Relaxed point defects in PbZrO3 (Amm2)

Each is one defect in a periodic cell, named by the atoms that it adds and removes. Nearby atoms may have rearranged, and its site needn't be the most stable one. Unless it was free, the lattice is the bulk crystal's, which may come from another functional.

Pb in place of one O atom (O35Pb13Zr12, charge +5, atomic moments summing to 0.8 μB), loosely relaxed in r2SCAN:
60
Lattice="-4.1339 -8.8413 -3.0119 4.1339 -8.8413 3.0119 -4.1339 -2.9471 9.0357" pbc="T T T"
O -4.07 -8.693 -0.572
Zr -2.057 -8.996 -0.166
Pb -0.122 -6.003 -0.057
O -2.132 -13.067 0.842
O -2.124 -7.147 0.782
O -1.785 -4.39 1.118
O -1.996 -10.131 1.37
O -4.132 -11.606 2.337
O 0.011 -11.93 2.374
O 0 -6.114 2.382
Zr -2.041 -11.868 2.568
Pb 3.278 -8.977 2.571
Zr -2.112 -5.916 2.623
Zr 2.053 -5.85 2.624
Zr 2.049 -11.912 2.688
Pb -0.129 -3.091 2.827
Pb 0.01 -14.99 2.874
Pb -3.942 -9.057 2.887
Pb -0.134 -8.754 3.008
O -2.149 -7.589 3.835
O -1.991 -16.005 3.855
O 2.026 -10.222 3.947
O -6.278 -10.115 3.876
O 2.132 -7.498 3.86
O -1.974 -4.372 3.978
O -2.373 -13.192 4.076
O -2.109 -10.372 4.128
O 0.007 -14.541 5.248
O -4.137 -14.963 5.409
O -0.001 -8.612 5.405
Zr -6.126 -8.504 5.418
O -4.141 -9.024 5.476
Zr -2.042 -2.904 5.523
Zr -2.059 -14.716 5.561
Pb -3.344 -11.625 5.573
Zr 2.099 -8.815 5.649
Zr -2.081 -8.681 5.692
Pb -6.253 -11.605 5.76
Pb 0.127 -11.802 5.95
Pb -0.017 -5.952 6.038
Pb -4.154 -5.685 6.041
O -2.141 -13.071 6.879
O 1.981 -10.406 6.889
O -2.142 -7.081 6.893
O -1.959 -10.306 6.988
O -1.824 -15.968 7.117
O -6.117 -13.372 7.241
O -1.97 -4.242 7.189
O -4.087 -17.432 8.419
O 0.003 -11.887 8.369
O -4.119 -5.662 8.413
O -4.194 -11.495 8.471
Zr -2.171 -11.783 8.572
Zr -2.065 -6.002 8.748
Pb -0.128 -8.997 8.933
Pb -4.104 -14.89 8.99
O -2.182 -7.602 9.914
O -1.968 -16.145 10.05
O -2.04 -13.249 10.038
O -1.794 -10.348 10.058

One O vacancy (O35Pb12Zr12), loosely relaxed in r2SCAN:
59
Lattice="-4.1339 -8.8413 -3.0119 4.1339 -8.8413 3.0119 -4.1339 -2.9471 9.0357" pbc="T T T"
O -4.092 -8.543 -0.71
Zr -2.079 -8.955 -0.322
Pb -0.058 -11.834 -0.036
O -1.862 -13.196 0.922
O -1.9 -7.317 0.886
O -2.198 -4.543 0.882
O -2.262 -10.435 0.963
O -4.118 -12.089 2.337
O 0.014 -11.558 2.337
O 0.004 -5.679 2.441
Zr 2.098 -11.782 2.629
Zr -2.05 -5.9 2.598
Zr 2.038 -5.889 2.589
Zr -2.065 -11.813 2.671
Pb -0.034 -14.74 2.925
Pb -3.974 -8.777 2.941
Pb 0.068 -8.861 2.978
Pb -0.053 -3.066 2.99
O -2.19 -16.099 3.877
O -1.808 -13.352 3.949
O 2.227 -10.253 3.948
O -2.205 -10.232 3.932
O -1.957 -7.483 3.894
O 1.959 -7.499 3.864
O -2.235 -4.324 3.893
O -1.818 -1.543 3.962
O -5.943 -10.319 4.059
O 0.011 -15.004 5.331
O -4.122 -14.557 5.311
O -4.109 -8.607 5.348
O 0.034 -9.01 5.356
Zr -6.225 -8.686 5.469
Zr -2.081 -14.671 5.611
Zr -2.041 -8.85 5.646
Zr 2.112 -8.857 5.661
Zr -2.04 -2.902 5.666
Pb -4.121 -5.766 5.949
Pb 0.011 -11.862 5.999
Pb -4.446 -11.427 5.985
Pb -0.017 -5.973 5.973
O -2.242 -16.277 6.906
O -6.337 -13.111 6.935
O -2.253 -4.523 6.916
O -1.727 -13.237 7.003
O -2.266 -10.362 6.984
O -1.812 -7.334 6.99
O -4.099 -17.971 8.431
O 0.035 -11.552 8.367
O -4.107 -6.15 8.361
O -4.137 -12.065 8.508
Zr -2.088 -11.799 8.628
Pb -4.422 -8.961 8.671
Zr -2.065 -5.85 8.658
Pb -0.238 -8.795 8.882
O -2.124 -10.207 9.916
O -2.217 -16.189 9.982
O -1.831 -13.346 9.965
O -1.756 -7.366 10.015
Pb -0.081 -11.683 11.944

One O vacancy (O35Pb12Zr12, charge -2), loosely relaxed in r2SCAN:
59
Lattice="-4.1339 -8.8413 -3.0119 4.1339 -8.8413 3.0119 -4.1339 -2.9471 9.0357" pbc="T T T"
Zr -2.066 -8.86 -0.463
O -4.157 -9.139 -0.358
Pb -3.958 -11.753 -0.048
O -2.044 -7.214 0.738
O -2.017 -10.492 0.799
O -2.191 -13.221 0.947
O -2.116 -4.451 0.973
O 0.001 -11.779 2.26
O -4.132 -11.67 2.291
O -0.019 -5.942 2.406
Pb 0.254 -14.863 2.464
Zr -2.043 -11.832 2.65
Zr 2.016 -5.89 2.571
Zr -2.056 -5.824 2.565
Zr 2.063 -11.748 2.664
Pb -3.938 -14.851 2.946
Pb -4.012 -8.586 2.875
Pb -0.049 -8.872 2.992
O -2.059 -7.496 3.823
O -2.164 -16.162 3.932
O -2.154 -13.36 3.947
O -1.898 -10.223 3.878
O -2.156 -4.331 3.924
O 1.832 -10.279 4.023
O 2.25 -7.4 4
O -6.195 -10.462 4.234
O -4.1 -8.788 5.215
O -4.137 -14.913 5.383
O -0.011 -8.671 5.353
O 0.01 -14.957 5.451
Zr -2.02 -14.66 5.6
Zr -6.196 -8.768 5.565
Zr -2.056 -8.815 5.632
Zr 2.096 -8.884 5.67
Zr -2.021 -2.907 5.697
Pb -4.218 -17.378 5.904
Pb -4.089 -5.644 5.913
Pb 0.133 -11.814 6.039
Pb -4.343 -11.393 5.99
O -2.099 -16.369 6.905
O -6.21 -13.081 6.864
O -2.103 -4.598 6.857
O -1.902 -13.277 7.018
O -2.173 -10.375 6.989
O 1.828 -10.385 7.048
O -2.091 -7.364 6.997
O -6.222 -7.615 7.205
O -4.15 -17.669 8.298
O -4.155 -5.99 8.379
O 0.02 -11.925 8.46
O -4.091 -12.113 8.571
Zr -2.095 -5.838 8.609
Zr -2.058 -11.773 8.66
Pb -4.249 -8.843 8.703
Pb -4.128 -14.508 8.928
Pb -3.981 -20.203 8.98
O -2.014 -13.495 9.891
O -2.122 -10.252 9.961
O -2.005 -7.376 9.986

One O vacancy (O35Pb12Zr12, charge -1, atomic moments summing to 0.5 μB), loosely relaxed in r2SCAN:
59
Lattice="-4.1339 -8.8413 -3.0119 4.1339 -8.8413 3.0119 -4.1339 -2.9471 9.0357" pbc="T T T"
O -4.086 -8.574 -0.682
Zr -2.082 -8.958 -0.286
O -1.83 -13.199 0.913
O -1.856 -7.3 0.885
O -2.227 -4.53 0.883
O -2.268 -10.424 0.989
O -4.112 -12.111 2.301
O 0.001 -11.562 2.327
O -0.002 -5.618 2.515
Zr 2.091 -11.757 2.639
Zr -2.051 -5.908 2.595
Zr 2.023 -5.898 2.597
Zr -2.064 -11.814 2.663
Pb -0.043 -14.703 2.938
Pb -4.081 -8.804 2.945
Pb -0.046 -3.067 2.95
Pb 0.1 -8.854 2.989
O -2.185 -16.115 3.893
O -1.805 -13.353 3.95
O -5.887 -10.256 3.943
O -2.217 -10.246 3.935
O -1.912 -7.457 3.905
O 1.919 -7.448 3.921
O -2.265 -4.326 3.897
O -1.852 -1.554 3.94
O 2.097 -10.303 4.006
O 0.01 -15.001 5.323
O -4.125 -14.594 5.325
O -4.107 -8.59 5.327
O 0.025 -8.974 5.363
Zr -6.225 -8.71 5.509
Zr -2.081 -14.684 5.628
Zr -2.047 -8.853 5.623
Zr 2.129 -8.853 5.624
Zr -2.026 -2.914 5.627
Pb -8.012 -11.56 5.877
Pb -0.001 -11.814 5.991
Pb -4.521 -11.42 6.006
Pb -0.007 -6.027 5.965
Pb -4.101 -5.749 5.955
O -2.182 -16.259 6.953
O -6.309 -13.233 7.031
O -1.737 -13.222 6.984
O -2.164 -10.342 7.003
O -1.85 -7.311 6.957
O -2.253 -4.474 6.965
O -4.123 -17.926 8.323
O -4.125 -6.141 8.344
O 0.036 -11.587 8.416
O -4.144 -12.048 8.482
Zr -2.093 -11.814 8.625
Pb -4.37 -8.955 8.65
Zr -2.065 -5.877 8.669
Pb -0.276 -8.848 8.875
Pb -4.145 -14.769 8.994
O -1.908 -13.415 9.909
O -2.169 -10.223 9.916
O -2.274 -16.237 10.013
O -1.815 -7.415 9.981

One O vacancy (O35Pb12Zr12, charge -4), relaxed in r2SCAN:
59
Lattice="-4.1339 -8.8413 -3.0119 4.1339 -8.8413 3.0119 -4.1339 -2.9471 9.0357" pbc="T T T"
Zr -2.073 -8.65 -0.627
O -4.121 -8.95 -0.291
Pb -3.902 -11.445 -0.131
O -1.998 -10.383 0.812
O -2.113 -4.612 0.806
O -1.957 -13.161 0.902
O -1.721 -16.201 1.04
O -1.713 -7.445 1.053
O -4.115 -11.748 2.232
O 0.008 -11.69 2.338
Pb 0.139 -14.813 2.456
Zr -2.054 -11.837 2.636
Zr 2.053 -11.701 2.645
Zr 1.998 -5.887 2.557
Zr -2.066 -5.84 2.574
Pb -0.359 -8.718 2.721
O -0.005 -5.973 2.785
Pb -4.216 -8.655 2.945
O -2.034 -10.211 3.855
O -2.117 -7.487 3.87
O -2.278 -4.348 3.914
O -2.286 -16.211 4.004
O -2.172 -13.306 3.992
O -6.114 -10.297 3.978
O 2.139 -10.371 4.103
O 0.016 -15.022 5.331
O -0.007 -8.785 5.273
O -4.111 -8.791 5.359
O -4.12 -14.833 5.488
Zr -2.013 -14.66 5.592
Zr -2.047 -8.846 5.62
Zr 2.055 -8.816 5.592
Zr -2.031 -2.962 5.64
Zr -6.177 -9.024 5.803
Pb -4.345 -11.607 5.912
Pb -4.48 -5.884 5.856
Pb -3.94 -17.444 5.981
Pb -0.005 -5.983 6.05
Pb 0.12 -11.72 6.061
O -2.048 -16.34 6.936
O -1.902 -7.323 6.94
O -6.299 -13.313 7.029
O -2.112 -10.392 6.958
O 1.915 -10.368 6.984
O -1.925 -4.476 7.001
O -1.742 -13.332 7.069
O -4.092 -12.062 8.342
O -4.148 -5.995 8.32
O -4.094 -17.808 8.35
O 0.014 -11.718 8.465
Pb -4.502 -8.923 8.605
Zr -2.13 -5.939 8.641
Zr -2.07 -11.73 8.67
Pb -3.988 -20.321 8.852
Pb -4.326 -14.546 8.883
O -2.023 -13.397 9.924
O -2.042 -16.155 9.953
O -2.22 -10.325 10.065
O -1.929 -7.405 10.056

One O vacancy (O35Pb12Zr12, charge -3, atomic moments summing to 0.6 μB), loosely relaxed in r2SCAN:
59
Lattice="-4.1339 -8.8413 -3.0119 4.1339 -8.8413 3.0119 -4.1339 -2.9471 9.0357" pbc="T T T"
Zr -2.077 -8.769 -0.512
O -4.138 -9.014 -0.281
Pb -3.966 -11.535 -0.097
O -2.028 -10.42 0.82
O -1.919 -13.181 0.919
O -2.062 -4.57 0.862
O -1.742 -7.403 0.99
O -1.716 -16.184 1.057
O -4.117 -11.808 2.233
O 0.007 -11.617 2.348
Pb 0.135 -14.862 2.38
O -4.124 -6.198 2.361
Zr 1.996 -5.87 2.546
Zr -2.043 -11.846 2.639
Zr 2.069 -11.728 2.644
Zr -2.062 -5.837 2.557
Pb -0.296 -8.763 2.83
O -0.006 -5.943 2.759
Pb -4.138 -8.638 2.927
Pb -4.076 -14.818 3.014
O -2.083 -7.506 3.846
O -2.061 -10.22 3.871
O -2.311 -4.364 3.921
O -2.281 -16.224 4.002
O -2.157 -13.342 3.972
O -6.083 -10.313 4.003
O 2.123 -10.319 4.043
O -0.014 -8.792 5.271
O -4.118 -8.671 5.336
O -4.135 -14.821 5.447
Zr -2.009 -14.671 5.608
Zr -2.063 -8.827 5.629
Zr 2.063 -8.85 5.606
Zr -2.028 -2.929 5.641
Zr -6.186 -8.894 5.697
Pb -4.015 -17.421 5.931
Pb -4.181 -5.718 5.912
Pb 0.087 -11.775 6.045
Pb -4.313 -11.547 5.969
O -1.921 -7.318 6.945
O -2.101 -4.535 6.914
O -2.126 -16.338 6.954
O -1.749 -13.283 7.024
O -6.279 -13.21 6.951
O -2.226 -10.368 6.976
O 1.945 -10.413 6.961
O -4.123 -17.809 8.293
O -4.143 -6.063 8.302
O -4.094 -12.112 8.402
O 0.005 -11.708 8.453
Pb -4.418 -8.94 8.607
Zr -2.107 -5.904 8.647
Zr -2.079 -11.756 8.679
Pb -4.014 -20.258 8.9
Pb -4.196 -14.603 8.947
O -1.968 -13.423 9.908
O -2.239 -16.227 10.042
O -1.955 -7.388 10.044
O -2.237 -10.321 10.056

One O vacancy (O35Pb12Zr12, charge +2), relaxed in HSE06:
59
Lattice="-4.1339 -8.8413 -3.0119 4.1339 -8.8413 3.0119 -4.1339 -2.9471 9.0357" pbc="T T T"
O -4.086 -8.562 -0.74
Zr -2.064 -9.004 -0.321
Pb -0.087 -5.963 -0.043
O -2.064 -7.195 0.69
O -2.132 -13.177 0.927
O -2.008 -4.483 0.959
O -2.153 -10.273 1.103
O 0.013 -5.927 2.297
O -4.154 -11.766 2.368
O 0.018 -11.754 2.393
Zr -2.031 -11.854 2.619
Zr -2.074 -5.917 2.621
Zr 2.119 -5.878 2.637
Zr 2.099 -11.831 2.652
Pb 0.134 -14.809 2.894
Pb 3.942 -8.831 2.916
Pb -3.857 -9.076 2.95
Pb 0.119 -8.795 2.997
Pb -0.128 -3.164 3.023
O -2.186 -16.122 3.939
O 2.185 -10.206 3.891
O -2.049 -7.546 3.863
O 1.95 -7.49 3.881
O -1.959 -4.397 3.924
O -2.148 -13.325 3.954
O -2.227 -10.334 4.03
O -6.128 -10.307 4.079
O 0.013 -14.754 5.331
O 0.023 -8.938 5.303
O -4.153 -14.504 5.365
Zr -6.214 -8.648 5.353
Zr -2.029 -14.721 5.55
O -4.147 -8.83 5.492
Zr -2.084 -8.823 5.648
Zr 2.079 -8.824 5.663
Zr -2.076 -2.886 5.693
Pb -3.965 -12.003 5.79
Pb 0.021 -11.688 5.996
Pb -0.018 -5.886 5.991
Pb -4.045 -5.684 5.969
O -2.13 -13.078 6.841
O -6.241 -13.007 6.894
O 2.035 -10.419 6.929
O -2.108 -4.55 6.884
O -1.813 -10.297 7.04
O -1.85 -7.346 7.034
O -2.232 -16.093 7.051
O -4.183 -11.622 8.294
O -4.113 -5.891 8.316
O 0.001 -11.952 8.378
Zr -2.115 -11.798 8.6
O -4.088 -17.882 8.665
Pb -0.435 -8.834 8.694
Zr -2.069 -5.824 8.688
Pb -3.914 -14.833 9.05
O -2.093 -13.412 9.857
O -1.998 -10.235 9.916
O -1.925 -7.435 9.946
O -2.2 -16.244 10.027

One O vacancy (O35Pb12Zr12, charge +1, atomic moments summing to 0.4 μB), relaxed in HSE06:
59
Lattice="-4.1339 -8.8413 -3.0119 4.1339 -8.8413 3.0119 -4.1339 -2.9471 9.0357" pbc="T T T"
O -4.099 -8.569 -0.711
Zr -2.081 -8.979 -0.316
O -1.95 -7.278 0.817
O -1.865 -13.207 0.929
O -2.198 -4.508 0.913
O -2.276 -10.386 0.998
O 0.013 -11.57 2.347
O 0.01 -5.75 2.313
O -4.125 -12.047 2.355
Zr 2.083 -11.804 2.629
Zr -2.074 -5.907 2.613
Zr 2.077 -5.885 2.621
Zr -2.058 -11.834 2.654
Pb -3.935 -8.891 2.946
Pb 4.025 -8.841 2.946
Pb 0.069 -14.754 2.956
Pb 0.083 -8.843 2.995
Pb -0.129 -3.026 3.012
O -2.241 -16.116 3.902
O 2.247 -10.25 3.929
O -1.943 -7.496 3.885
O 1.946 -7.488 3.866
O -2.165 -4.338 3.886
O -1.85 -1.543 3.943
O -1.839 -13.337 3.954
O -5.969 -10.293 4.017
O -2.257 -10.276 3.951
O 0.011 -14.96 5.347
O -4.132 -14.48 5.316
O 0.027 -9.029 5.335
Zr -6.215 -8.669 5.406
O -4.124 -8.657 5.376
Zr -2.071 -14.677 5.588
Zr -2.051 -8.832 5.647
Zr 2.093 -8.833 5.669
Zr -2.056 -2.907 5.669
Pb -0.019 -11.841 5.992
Pb -4.226 -11.578 5.966
Pb -0.023 -5.949 5.996
Pb -4.101 -5.768 5.996
O -2.287 -16.23 6.936
O -6.327 -13.091 6.926
O -2.198 -10.39 6.93
O -2.256 -4.51 6.919
O -1.836 -13.198 6.956
O -1.829 -7.333 6.994
O -4.113 -17.922 8.393
O -4.154 -11.913 8.396
O 0.02 -11.604 8.358
O -4.113 -6.099 8.365
Zr -2.083 -11.816 8.618
Zr -2.056 -5.841 8.672
Pb -0.242 -8.828 8.906
Pb -4.123 -14.84 9.036
Pb -4.191 -8.923 8.962
O -2.145 -10.187 9.871
O -2.272 -16.187 9.957
O -1.868 -13.335 9.953
O -1.832 -7.394 9.975

One O vacancy (O35Pb12Zr12), relaxed in HSE06:
59
Lattice="-4.1339 -8.8413 -3.0119 4.1339 -8.8413 3.0119 -4.1339 -2.9471 9.0357" pbc="T T T"
O -4.099 -8.643 -0.705
Zr -2.107 -8.981 -0.336
Pb -0.155 -11.856 -0.001
O -2.111 -10.478 0.917
O -1.959 -7.333 0.879
O -2.062 -4.542 0.856
O -1.828 -13.241 0.972
O -4.11 -12 2.322
O 0.031 -11.626 2.34
Zr -2.044 -5.892 2.545
O 0.012 -5.779 2.54
Zr 2.085 -11.774 2.625
Zr 2.009 -5.875 2.595
Zr -2.075 -11.811 2.662
Pb -0.174 -14.78 2.936
Pb 3.891 -8.717 2.881
Pb -0.051 -8.84 2.991
Pb -3.965 -8.705 2.982
Pb -0.223 -3.057 2.978
O -2.133 -4.291 3.836
O -2.064 -16.07 3.852
O -2.083 -10.199 3.892
O -2.023 -7.466 3.878
O 2.069 -7.506 3.853
O -1.846 -13.316 3.967
O 2.214 -10.263 3.967
O -1.867 -1.524 3.975
O -6.002 -10.365 4.109
O 0.019 -14.868 5.338
O -4.111 -14.644 5.32
O 0.032 -8.888 5.337
Zr -6.238 -8.679 5.437
O -4.087 -8.71 5.351
Zr -2.091 -14.677 5.613
Zr -2.048 -8.862 5.665
Zr 2.091 -8.851 5.657
Zr -2.046 -2.902 5.677
Pb -0.059 -11.904 6.029
Pb -4.514 -11.469 5.976
Pb -0.134 -5.935 5.991
Pb -4.157 -5.734 5.984
O -2.055 -16.283 6.884
O -6.187 -13.092 6.909
O -2.101 -4.571 6.866
O -1.804 -13.234 7.011
O -2.079 -10.366 7.001
O -1.855 -7.346 7
O -4.082 -17.839 8.439
O 0.055 -11.702 8.385
O -4.088 -5.981 8.361
O -4.136 -11.931 8.509
Pb -4.638 -8.973 8.495
Zr -2.121 -11.806 8.635
Zr -2.07 -5.859 8.672
Pb -0.34 -8.857 8.909
O -2.048 -16.217 10
O -1.855 -13.332 9.98
O -1.939 -10.261 9.977
O -1.8 -7.38 10.024

One O vacancy (O35Pb12Zr12, charge -1, atomic moments summing to 0.5 μB), loosely relaxed in HSE06:
59
Lattice="-4.1339 -8.8413 -3.0119 4.1339 -8.8413 3.0119 -4.1339 -2.9471 9.0357" pbc="T T T"
O -4.085 -8.62 -0.684
Zr -2.085 -8.97 -0.282
Pb -0.03 -11.839 -0.013
O -1.846 -13.207 0.914
O -1.89 -7.304 0.878
O -2.211 -4.526 0.872
O -2.242 -10.432 0.986
O -4.111 -12.076 2.304
O 0.004 -11.604 2.322
O 0.002 -5.649 2.512
Zr 2.09 -11.751 2.641
Zr -2.046 -5.913 2.593
Zr 2.022 -5.899 2.594
Zr -2.067 -11.816 2.666
Pb -0.034 -14.701 2.965
Pb -4.075 -8.809 2.958
Pb 0.111 -8.839 3.01
Pb -0.063 -3.078 2.972
O -2.171 -16.11 3.874
O -2.196 -10.251 3.932
O -5.925 -10.249 3.927
O -1.919 -7.453 3.901
O 1.928 -7.444 3.914
O -2.23 -4.325 3.879
O -1.865 -1.543 3.942
O -1.813 -13.345 3.951
O 2.067 -10.298 4.001
O 0.012 -14.973 5.333
O -4.122 -14.626 5.315
O -4.109 -8.626 5.317
O 0.024 -8.936 5.362
Zr -6.226 -8.685 5.48
Zr -2.086 -14.682 5.618
Zr -2.053 -8.855 5.619
Zr 2.128 -8.86 5.619
Zr -2.029 -2.913 5.626
Pb -7.991 -11.558 5.898
Pb -0.014 -11.844 6.007
Pb -4.533 -11.422 6.018
Pb -0.001 -6.052 5.973
Pb -4.103 -5.718 5.987
O -2.166 -16.26 6.927
O -6.277 -13.235 7.03
O -1.774 -13.223 6.976
O -2.139 -10.328 7.008
O -1.87 -7.321 6.959
O -2.239 -4.466 6.962
O -4.117 -17.891 8.342
O 0.035 -11.631 8.396
O -4.122 -6.094 8.352
O -4.147 -12.006 8.481
Zr -2.102 -11.813 8.623
Pb -4.397 -8.964 8.634
Zr -2.061 -5.879 8.67
Pb -0.299 -8.858 8.891
O -1.914 -13.394 9.918
O -2.129 -10.228 9.911
O -2.232 -16.226 9.993
O -1.828 -7.415 9.975

One O vacancy (O35Pb12Zr12, charge -2), loosely relaxed in HSE06:
59
Lattice="-4.1339 -8.8413 -3.0119 4.1339 -8.8413 3.0119 -4.1339 -2.9471 9.0357" pbc="T T T"
Zr -2.068 -8.869 -0.457
O -4.16 -9.127 -0.371
Pb -3.96 -11.741 -0.023
O -2.053 -7.217 0.718
O -2.031 -10.469 0.82
O -2.181 -13.208 0.925
O -2.099 -4.45 0.965
O 0.001 -11.771 2.268
O -4.131 -11.702 2.299
Pb 0.264 -14.883 2.434
O -0.019 -5.933 2.398
Zr 2.009 -5.888 2.568
Zr -2.05 -5.818 2.56
Zr -2.044 -11.843 2.655
Zr 2.068 -11.745 2.666
Pb -4.004 -8.557 2.886
Pb -3.935 -14.863 2.973
Pb -0.069 -8.896 3.009
O -2.056 -7.505 3.802
O -2.181 -16.183 3.934
O -2.151 -13.369 3.94
O -1.902 -10.246 3.888
O -2.169 -4.345 3.922
O 1.858 -10.29 4.022
O 2.249 -7.385 4.001
O -6.191 -10.454 4.227
O -4.097 -8.766 5.226
O -0.013 -8.696 5.34
O -4.137 -14.903 5.382
O 0.009 -14.967 5.466
Zr -6.193 -8.753 5.537
Zr -2.018 -14.654 5.598
Zr -2.059 -8.819 5.635
Zr 2.095 -8.889 5.665
Zr -2.017 -2.907 5.701
Pb -4.243 -17.373 5.915
Pb -4.1 -5.619 5.928
Pb -4.34 -11.403 5.997
Pb 0.139 -11.81 6.06
O -2.102 -16.355 6.901
O -6.202 -13.091 6.876
O -2.116 -4.583 6.864
O -1.904 -13.279 7.013
O -2.164 -10.364 6.992
O 1.84 -10.401 7.036
O -2.05 -7.368 6.99
O -6.229 -7.617 7.181
O -4.155 -17.673 8.302
O -4.151 -5.986 8.369
O 0.018 -11.929 8.456
O -4.094 -12.111 8.576
Zr -2.096 -5.838 8.608
Zr -2.063 -11.766 8.659
Pb -4.267 -8.855 8.703
Pb -3.99 -20.2 8.988
Pb -4.125 -14.508 8.95
O -2.021 -13.48 9.894
O -2.119 -10.251 9.952
O -1.995 -7.374 9.971

One O vacancy (O35Pb12Zr12, charge -3, atomic moments summing to 0.6 μB), relaxed in HSE06:
59
Lattice="-4.1339 -8.8413 -3.0119 4.1339 -8.8413 3.0119 -4.1339 -2.9471 9.0357" pbc="T T T"
Zr -2.074 -8.782 -0.5
O -4.138 -9.019 -0.302
Pb -3.982 -11.52 -0.089
O -2.041 -10.429 0.817
O -1.916 -13.188 0.923
O -2.063 -4.576 0.859
O -1.725 -16.19 1.047
O -1.766 -7.41 0.991
O -4.118 -11.808 2.234
O 0.001 -11.625 2.348
Pb 0.128 -14.87 2.373
O -4.117 -6.185 2.371
Zr 1.996 -5.866 2.54
Zr -2.05 -11.851 2.645
Zr 2.065 -11.733 2.646
Zr -2.054 -5.835 2.557
O -0.002 -5.929 2.727
Pb -0.305 -8.772 2.848
Pb -4.133 -8.619 2.94
O -2.056 -10.216 3.866
O -2.077 -7.501 3.851
O -2.313 -4.364 3.919
O -2.273 -16.223 3.986
O -2.147 -13.333 3.979
O -6.089 -10.318 4.007
O 2.113 -10.328 4.041
O -0.015 -8.798 5.283
O -4.115 -8.673 5.33
O -4.126 -14.832 5.436
Zr -2 -14.668 5.598
Zr 2.058 -8.861 5.601
Zr -2.063 -8.831 5.632
Zr -2.025 -2.927 5.643
Zr -6.181 -8.876 5.676
Pb -4.023 -17.412 5.937
Pb -4.182 -5.693 5.934
Pb -4.321 -11.531 5.991
Pb 0.059 -5.997 6.043
Pb 0.088 -11.794 6.068
O -2.12 -16.349 6.926
O -1.921 -7.322 6.939
O -2.092 -4.534 6.907
O -1.755 -13.292 7.023
O -6.27 -13.211 6.95
O -2.216 -10.373 6.975
O 1.949 -10.422 6.957
O -4.118 -17.792 8.287
O -4.144 -6.051 8.307
O -4.093 -12.099 8.412
O 0.008 -11.727 8.439
Pb -4.444 -8.942 8.618
Zr -2.103 -5.901 8.639
Zr -2.075 -11.757 8.683
Pb -4.006 -20.237 8.915
Pb -4.212 -14.603 8.964
O -1.967 -13.413 9.919
O -2.232 -16.229 10.033
O -1.95 -7.391 10.024
O -2.222 -10.32 10.05

One O vacancy (O35Pb12Zr12, charge -4), relaxed in HSE06:
59
Lattice="-4.1339 -8.8413 -3.0119 4.1339 -8.8413 3.0119 -4.1339 -2.9471 9.0357" pbc="T T T"
Zr -2.072 -8.66 -0.625
O -4.123 -8.969 -0.333
Pb -0.2 -11.591 -0.135
Pb -3.923 -11.436 -0.107
O -2.002 -10.385 0.807
O -2.113 -4.607 0.807
O -1.956 -13.162 0.898
O -1.733 -16.196 1.036
O -1.74 -7.45 1.054
O -4.112 -11.747 2.239
O 0.004 -11.695 2.322
Pb 0.128 -14.836 2.456
Zr 1.993 -5.88 2.548
Zr -2.053 -11.84 2.635
Zr 2.049 -11.702 2.646
Zr -2.064 -5.838 2.574
Pb -0.374 -8.722 2.744
O -0.006 -5.965 2.745
Pb -4.211 -8.64 2.964
O -2.015 -10.208 3.85
O -2.099 -7.487 3.87
O -2.264 -4.352 3.918
O -2.25 -16.217 3.997
O -2.152 -13.302 3.994
O -6.122 -10.303 3.979
O 2.098 -10.362 4.084
O -0.009 -8.776 5.294
O 0.02 -15.012 5.363
O -4.112 -8.803 5.35
O -4.114 -14.867 5.461
Zr -2.008 -14.656 5.586
Zr -2.048 -8.852 5.623
Zr 2.048 -8.824 5.584
Zr -2.025 -2.966 5.641
Zr -6.177 -9.019 5.792
Pb -4.353 -11.61 5.919
Pb -4.509 -5.878 5.874
Pb -3.947 -17.423 6.001
Pb 0.12 -11.735 6.086
Pb -0.013 -5.998 6.069
O -2.041 -16.343 6.928
O -1.92 -7.319 6.929
O -6.267 -13.319 7.026
O -2.104 -10.391 6.959
O 1.943 -10.388 6.959
O -1.917 -4.471 7.001
O -1.755 -13.346 7.077
O -4.154 -5.972 8.329
O -4.091 -17.793 8.356
O -4.094 -12.04 8.365
O 0.019 -11.724 8.441
Pb -4.53 -8.923 8.615
Zr -2.132 -5.939 8.631
Zr -2.066 -11.725 8.672
Pb -3.994 -20.303 8.867
O -2.023 -16.149 9.941
O -2.015 -13.388 9.925
O -1.921 -7.408 10.038
O -2.192 -10.33 10.067
